Relaxed structures from a DFT study of atomic B adsorbed on Rh(111) precovered with 13.9 F per nm²

They can include metastable forms and reference structures, such as a clean host or a free molecule. Learned potentials proposed many of the starting structures, and made any amorphous part.

A slab (BF14Rh64), relaxed in rev-vdW-DF2 with the first 32 atoms held:
79
Lattice="10.7803 0 0 -5.3901 9.336 0 0 0 22.5" pbc="T T F"
Rh 0 1.556 6
Rh 2.695 1.556 6
Rh 5.39 1.556 6
Rh 8.085 1.556 6
Rh -1.347 3.89 6
Rh 1.347 3.89 6
Rh 4.043 3.89 6
Rh 6.738 3.89 6
Rh -2.695 6.224 6
Rh 0 6.224 6
Rh 2.695 6.224 6
Rh 5.39 6.224 6
Rh -4.043 8.558 6
Rh -1.348 8.558 6
Rh 1.348 8.558 6
Rh 4.043 8.558 6
Rh 1.347 0.778 8.2
Rh 4.043 0.778 8.2
Rh 6.738 0.778 8.2
Rh 9.433 0.778 8.2
Rh 0 3.112 8.2
Rh 2.695 3.112 8.2
Rh 5.39 3.112 8.2
Rh 8.085 3.112 8.2
Rh -1.347 5.446 8.2
Rh 1.347 5.446 8.2
Rh 4.043 5.446 8.2
Rh 6.738 5.446 8.2
Rh -2.695 7.78 8.2
Rh 0 7.78 8.2
Rh 2.695 7.78 8.2
Rh 5.39 7.78 8.2
Rh -0.015 0.026 10.376
Rh 2.682 0.03 10.385
Rh 5.365 0.029 10.4
Rh 8.073 0.013 10.429
Rh -1.337 2.362 10.38
Rh 1.337 2.351 10.384
Rh 4.02 2.35 10.391
Rh 6.701 2.351 10.402
Rh -0.03 4.685 10.423
Rh 2.677 4.666 10.377
Rh 5.372 4.688 10.389
Rh 8.051 4.694 10.407
Rh -1.378 7.03 10.411
Rh 1.328 6.985 10.377
Rh 4.022 6.997 10.363
Rh 6.719 7.032 10.374
Rh 0.012 1.558 12.528
Rh 2.667 1.598 12.535
Rh 1.368 3.875 12.536
Rh 4.015 3.913 12.525
Rh 6.696 3.871 12.547
Rh 2.689 6.192 12.506
Rh 5.345 6.228 12.532
Rh -4.035 8.618 12.511
Rh 5.399 1.548 12.614
Rh 8.125 1.604 12.584
Rh -1.304 3.887 12.596
Rh 0.052 6.184 12.595
Rh -2.704 6.257 12.556
Rh 1.331 8.506 12.593
Rh 4.122 8.492 12.637
Rh -1.351 8.585 12.597
B 8.106 0.011 13.687
F 6.893 5.345 14.077
F -2.029 7.367 14.139
F 4.756 0.397 14.188
F 6.096 2.648 14.183
F 8.586 2.913 14.172
F -0.835 5.119 14.17
F 4.814 7.296 14.21
F 0.533 7.447 14.181
F -0.06 1.524 14.415
F 2.65 1.667 14.406
F 1.351 3.87 14.412
F 4.062 4.04 14.4
F 2.628 6.161 14.393
F -4.01 8.738 14.388

A slab (BF14Rh64), relaxed in rev-vdW-DF2 with the first 32 atoms held:
79
Lattice="10.7803 0 0 -5.3901 9.336 0 0 0 22.5" pbc="T T F"
Rh 0 1.556 6
Rh 2.695 1.556 6
Rh 5.39 1.556 6
Rh 8.085 1.556 6
Rh -1.347 3.89 6
Rh 1.347 3.89 6
Rh 4.043 3.89 6
Rh 6.738 3.89 6
Rh -2.695 6.224 6
Rh 0 6.224 6
Rh 2.695 6.224 6
Rh 5.39 6.224 6
Rh -4.043 8.558 6
Rh -1.348 8.558 6
Rh 1.348 8.558 6
Rh 4.043 8.558 6
Rh 1.347 0.778 8.2
Rh 4.043 0.778 8.2
Rh 6.738 0.778 8.2
Rh 9.433 0.778 8.2
Rh 0 3.112 8.2
Rh 2.695 3.112 8.2
Rh 5.39 3.112 8.2
Rh 8.085 3.112 8.2
Rh -1.347 5.446 8.2
Rh 1.347 5.446 8.2
Rh 4.043 5.446 8.2
Rh 6.738 5.446 8.2
Rh -2.695 7.78 8.2
Rh 0 7.78 8.2
Rh 2.695 7.78 8.2
Rh 5.39 7.78 8.2
Rh 4.005 7.009 10.346
Rh -0.006 0.013 10.365
Rh 2.683 0.017 10.385
Rh 5.363 0.018 10.414
Rh 8.07 0.016 10.418
Rh 1.331 2.347 10.381
Rh 4.03 2.346 10.396
Rh 6.71 2.32 10.366
Rh 9.405 2.359 10.412
Rh -0.034 4.683 10.417
Rh 2.681 4.665 10.381
Rh 5.372 4.695 10.418
Rh 8.045 4.694 10.425
Rh -1.348 7.039 10.36
Rh 1.32 7.009 10.413
Rh 6.722 7.02 10.386
Rh 0.014 1.537 12.521
Rh 2.665 1.578 12.535
Rh 1.363 3.859 12.529
Rh 4.007 3.895 12.541
Rh 2.679 6.175 12.51
Rh 4.061 8.544 12.496
Rh -4.049 8.611 12.508
Rh 5.392 1.546 12.604
Rh 8.156 1.51 12.569
Rh 6.713 3.834 12.619
Rh -1.3 3.863 12.594
Rh 0.038 6.179 12.578
Rh -2.673 6.273 12.618
Rh 1.428 8.528 12.593
Rh -1.356 8.568 12.595
Rh 5.273 6.293 12.689
B 6.697 5.452 13.687
F 0.565 7.46 14.124
F 7.606 0.287 14.186
F 4.763 0.384 14.17
F 6.094 2.62 14.199
F 8.595 2.868 14.154
F -0.833 5.109 14.171
F -1.985 7.391 14.193
F 4.573 7.556 14.215
F -0.107 1.435 14.4
F 2.624 1.619 14.407
F 1.321 3.826 14.406
F 4.021 3.976 14.424
F 2.602 6.106 14.393
F -4.036 8.666 14.389

A slab (BF14Rh64), relaxed in rev-vdW-DF2 with the first 32 atoms held:
79
Lattice="10.7803 0 0 -5.3901 9.336 0 0 0 22.5" pbc="T T F"
Rh 0 1.556 6
Rh 2.695 1.556 6
Rh 5.39 1.556 6
Rh 8.085 1.556 6
Rh -1.347 3.89 6
Rh 1.347 3.89 6
Rh 4.043 3.89 6
Rh 6.738 3.89 6
Rh -2.695 6.224 6
Rh 0 6.224 6
Rh 2.695 6.224 6
Rh 5.39 6.224 6
Rh -4.043 8.558 6
Rh -1.348 8.558 6
Rh 1.348 8.558 6
Rh 4.043 8.558 6
Rh 1.347 0.778 8.2
Rh 4.043 0.778 8.2
Rh 6.738 0.778 8.2
Rh 9.433 0.778 8.2
Rh 0 3.112 8.2
Rh 2.695 3.112 8.2
Rh 5.39 3.112 8.2
Rh 8.085 3.112 8.2
Rh -1.347 5.446 8.2
Rh 1.347 5.446 8.2
Rh 4.043 5.446 8.2
Rh 6.738 5.446 8.2
Rh -2.695 7.78 8.2
Rh 0 7.78 8.2
Rh 2.695 7.78 8.2
Rh 5.39 7.78 8.2
Rh 6.692 2.36 10.343
Rh 2.662 0.017 10.419
Rh 5.374 0.007 10.381
Rh 8.059 0.006 10.37
Rh 10.739 0.023 10.429
Rh 4.016 2.344 10.422
Rh 1.342 2.368 10.366
Rh 9.414 2.353 10.37
Rh -0.019 4.681 10.397
Rh 2.664 4.685 10.423
Rh 5.368 4.686 10.422
Rh 8.071 4.678 10.381
Rh -1.368 7.014 10.385
Rh 1.326 7.012 10.397
Rh 4.01 6.989 10.366
Rh 6.706 7.022 10.42
Rh 5.432 1.536 12.518
Rh -1.383 3.912 12.534
Rh 6.775 3.863 12.518
Rh -2.674 6.207 12.528
Rh -0.035 6.244 12.535
Rh -1.323 8.547 12.528
Rh 1.311 8.577 12.534
Rh 2.749 1.514 12.585
Rh 0.016 1.591 12.626
Rh 8.028 1.588 12.558
Rh 4.112 3.849 12.603
Rh 1.329 3.89 12.602
Rh 2.685 6.24 12.602
Rh 5.453 6.198 12.585
Rh -3.997 8.531 12.594
Rh 4.019 8.525 12.626
B 9.339 0.832 13.733
F 3.318 2.741 14.15
F 1.844 0.447 14.165
F 0.718 2.735 14.197
F 2.043 5.044 14.155
F 4.675 5.091 14.15
F 3.38 7.346 14.197
F 5.924 7.514 14.165
F 5.54 1.543 14.402
F 6.824 3.765 14.402
F -1.436 3.884 14.418
F -2.708 6.207 14.406
F -0.085 6.272 14.407
F -1.339 8.576 14.406
F 1.308 8.637 14.418
